Relaxed point defects in Y2NiBi4 (P-4m2)

Each is one defect in a periodic cell, named by the atoms that it adds and removes. Nearby atoms may have rearranged, and its site needn't be the most stable one. Unless it was free, the lattice is the bulk crystal's, which may come from another functional.

One Y vacancy (Bi32Ni8Y15), relaxed in r2SCAN+rVV10:
55
Lattice="-8.9171 -8.9171 0 0 8.9171 9.3902 -17.8341 17.8341 18.7803" pbc="T T T"
Bi -6.713 -4.407 1.293
Bi -2.204 -0.051 1.293
Y -4.459 -2.229 2.22
Bi -1.98 2.229 3.791
Bi -8.917 0.005 4.735
Bi -6.667 2.229 4.705
Bi -4.322 4.338 4.715
Bi -8.917 -4.343 4.781
Bi -11.211 -2.152 4.78
Y -11.159 0.07 7.305
Y -6.675 4.389 7.305
Bi -8.917 2.229 8.227
Bi -4.459 6.688 8.18
Ni -13.358 4.438 9.443
Ni -8.917 4.487 9.42
Ni -4.44 8.937 9.443
Bi -15.632 4.54 10.693
Bi -11.121 4.51 10.683
Bi -11.119 8.836 10.693
Bi -6.715 8.836 10.693
Y -13.588 2.229 11.427
Y -17.834 2.229 11.487
Y -13.376 6.688 11.61
Y -8.917 6.7 11.615
Bi -13.512 9.037 14.105
Bi -11.167 11.146 14.096
Bi -13.512 13.255 14.105
Bi -8.917 13.37 14.125
Bi -20.128 6.611 14.17
Bi -15.54 6.611 14.17
Bi -17.834 8.801 14.171
Y -20.055 8.883 16.713
Y -15.614 8.883 16.713
Y -11.159 13.306 16.695
Y -15.614 13.409 16.713
Bi -17.834 11.146 17.394
Bi -13.447 11.146 17.457
Bi -8.917 15.585 17.526
Bi -13.376 15.605 17.57
Ni -17.834 8.933 18.765
Ni -22.311 13.355 18.833
Ni -17.834 13.359 18.765
Ni -17.834 17.806 18.81
Ni -13.394 17.854 18.833
Bi -20.036 13.457 20.083
Bi -15.63 17.783 20.073
Y -22.08 11.146 20.818
Y -17.834 15.593 21.005
Bi -15.855 20.063 22.571
Bi -22.156 17.954 23.495
Bi -24.457 15.682 23.561
Y -24.509 17.904 26.085
Y -20.055 22.326 26.103
Bi -22.222 20.063 26.847
Bi -17.834 24.542 26.916

One Ni vacancy (Bi32Ni7Y16), relaxed in r2SCAN+rVV10:
55
Lattice="-8.9171 -8.9171 0 0 8.9171 9.3902 -17.8341 17.8341 18.7803" pbc="T T T"
Ni -4.459 -4.459 0
Bi -2.099 0 1.162
Bi -6.688 -4.447 1.277
Y -4.439 -2.215 2.118
Y -8.917 -6.664 2.178
Bi -8.917 -4.44 4.713
Bi -6.686 -2.222 4.695
Bi -4.44 0 4.677
Bi -6.686 2.222 4.695
Bi -4.459 4.459 4.695
Y -11.17 0 7.212
Y -6.702 4.439 7.272
Bi -4.47 6.688 8.113
Bi -8.917 2.099 8.228
Ni -8.917 4.405 9.35
Ni -13.376 4.459 9.39
Ni -8.917 8.917 9.39
Ni -4.405 8.917 9.431
Bi -15.605 4.447 10.668
Bi -11.146 4.47 10.668
Bi -11.157 8.917 10.661
Bi -6.677 8.917 10.661
Y -17.834 2.239 11.509
Y -13.356 2.215 11.508
Y -13.395 6.702 11.508
Y -8.917 6.678 11.509
Bi -20.056 6.686 14.085
Bi -15.612 6.686 14.085
Bi -11.148 6.695 14.085
Bi -17.834 8.917 14.109
Bi -13.394 8.917 14.067
Bi -8.917 8.917 14.061
Bi -11.148 11.139 14.085
Bi -13.376 13.376 14.085
Bi -8.917 13.357 14.103
Y -20.073 8.917 16.662
Y -15.595 8.917 16.662
Y -15.619 13.395 16.662
Y -11.132 13.356 16.662
Bi -13.387 11.146 17.503
Bi -17.834 11.157 17.509
Bi -13.364 15.605 17.503
Bi -8.917 15.594 17.509
Ni -17.834 13.43 18.74
Ni -13.43 17.834 18.821
Bi -15.735 17.834 19.942
Bi -20.063 13.364 20.058
Y -22.312 11.132 20.898
Y -17.834 15.581 20.958
Bi -20.056 20.066 23.475
Bi -15.612 20.066 23.475
Y -24.498 17.834 25.993
Y -20.049 22.312 26.053
Bi -22.281 20.063 26.893
Bi -17.834 24.652 27.008

One Bi vacancy (Bi31Ni8Y16), relaxed in r2SCAN+rVV10:
55
Lattice="-8.9171 -8.9171 0 0 8.9171 9.3902 -17.8341 17.8341 18.7803" pbc="T T T"
Bi -6.688 -4.524 1.327
Bi -2.244 -0.007 1.275
Y -8.993 -6.688 2.11
Y -4.436 -2.246 2.134
Bi -13.373 -4.456 4.695
Bi -11.146 -2.229 4.695
Bi -6.688 -2.238 4.659
Bi -8.92 -0.003 4.695
Bi -6.688 2.229 4.695
Y -11.163 -0.023 7.256
Y -6.688 4.47 7.269
Bi -8.903 2.229 8.11
Bi -4.451 6.674 8.116
Ni -13.39 0.007 9.377
Ni -8.91 4.444 9.403
Bi -15.605 4.444 10.67
Bi -11.161 4.466 10.665
Bi -11.132 8.91 10.665
Bi -6.688 8.932 10.67
Y -17.846 2.229 11.511
Y -13.364 2.229 11.511
Y -13.353 6.705 11.524
Y -8.94 6.671 11.524
Bi -15.605 6.696 14.049
Bi -17.837 4.462 14.085
Bi -20.063 6.688 14.085
Bi -17.726 9.025 14.085
Bi -13.483 9.025 14.085
Bi -11.155 11.146 14.122
Bi -13.483 13.268 14.085
Y -20.047 8.894 16.646
Y -11.163 13.398 16.646
Y -15.605 8.841 16.671
Y -15.605 13.452 16.671
Bi -17.768 11.146 17.454
Bi -13.441 11.146 17.454
Bi -13.368 15.619 17.506
Bi -8.924 15.591 17.506
Ni -26.744 8.931 18.793
Ni -22.3 8.931 18.793
Ni -17.82 8.924 18.768
Ni -22.3 13.361 18.793
Ni -17.82 13.368 18.768
Ni -13.39 13.368 18.768
Bi -20.049 13.383 20.055
Bi -15.605 17.9 20.107
Y -22.216 11.146 20.89
Y -17.857 15.622 20.915
Bi -22.29 17.831 23.475
Bi -20.055 20.063 23.512
Bi -17.726 22.185 23.475
Y -24.522 17.822 26.049
Y -20.047 22.315 26.036
Bi -22.307 20.063 26.891
Bi -17.841 24.536 26.896
